Relaxed structures from a DFT study of gaseous HfCp2(OH); name: bis(cyclopentadienyl)(hydroxo)hafnium

They can include metastable forms and fragments. An ion may have rearranged or come apart. Learned potentials proposed many of the starting structures.

The neutral form of HfCp2(OH) (10 C, 11 H, 1 Hf and 1 O atoms, doublet), relaxed in ωB97X-D3(BJ):
23
pbc="F F F"
Hf 0.176 -0.459 0.162
C 2.452 0.607 0.257
C 1.911 0.685 1.558
C 0.756 1.518 1.517
C 0.615 1.977 0.177
C 1.646 1.395 -0.609
H 3.319 0.018 -0.044
H 2.286 0.164 2.439
H 0.146 1.815 2.369
H -0.155 2.658 -0.183
H 1.818 1.558 -1.673
C -2.158 -1.363 0.138
C -1.49 -1.893 -0.987
C -1.172 -0.82 -1.87
C -1.69 0.373 -1.287
C -2.274 0.043 -0.039
H -2.497 -1.928 1.006
H -1.207 -2.937 -1.123
H -0.703 -0.908 -2.849
H -1.629 1.37 -1.723
H -2.75 0.738 0.654
O 0.896 -2.182 0.83
H 1.703 -2.431 1.281

The cation of HfCp2(OH) (10 C, 11 H, 1 Hf and 1 O atoms, charge +1, singlet), relaxed in ωB97X-D3(BJ):
23
pbc="F F F"
Hf 0.34 -0.412 -0.093
C 1.037 1.949 -0.051
C 2.216 1.164 0.149
C 2.094 0.5 1.388
C 0.835 0.857 1.958
C 0.206 1.783 1.085
H 0.841 2.608 -0.899
H 3.061 1.087 -0.537
H 2.819 -0.193 1.816
H 0.451 0.525 2.925
H -0.756 2.266 1.254
C -1.745 -1.719 -0.068
C -1.293 -1.733 -1.409
C -1.335 -0.399 -1.899
C -1.859 0.433 -0.871
C -2.096 -0.375 0.268
H -1.827 -2.588 0.588
H -0.938 -2.606 -1.956
H -1.061 -0.078 -2.906
H -2.044 1.504 -0.951
H -2.514 -0.041 1.219
O 1.527 -1.874 -0.406
H 2.039 -2.659 -0.602

The anion of HfCp2(OH) (10 C, 11 H, 1 Hf and 1 O atoms, charge -1, singlet), relaxed in ωB97X-D3(BJ):
23
pbc="F F F"
Hf 0.211 -0.381 0.149
C 0.768 1.964 -0.055
C 1.752 1.244 -0.822
C 2.565 0.544 0.124
C 2.071 0.775 1.416
C 0.927 1.629 1.337
H 0.044 2.67 -0.457
H 1.954 1.348 -1.887
H 3.363 -0.157 -0.127
H 2.427 0.28 2.322
H 0.397 2.069 2.18
C -2.06 -1.53 0.243
C -1.566 -1.758 -1.048
C -1.35 -0.504 -1.704
C -1.797 0.51 -0.776
C -2.179 -0.121 0.467
H -2.227 -2.299 1.001
H -1.287 -2.732 -1.456
H -1.114 -0.369 -2.759
H -1.868 1.575 -0.992
H -2.672 0.35 1.316
O 1.066 -2.144 0.786
H 0.572 -2.964 0.741
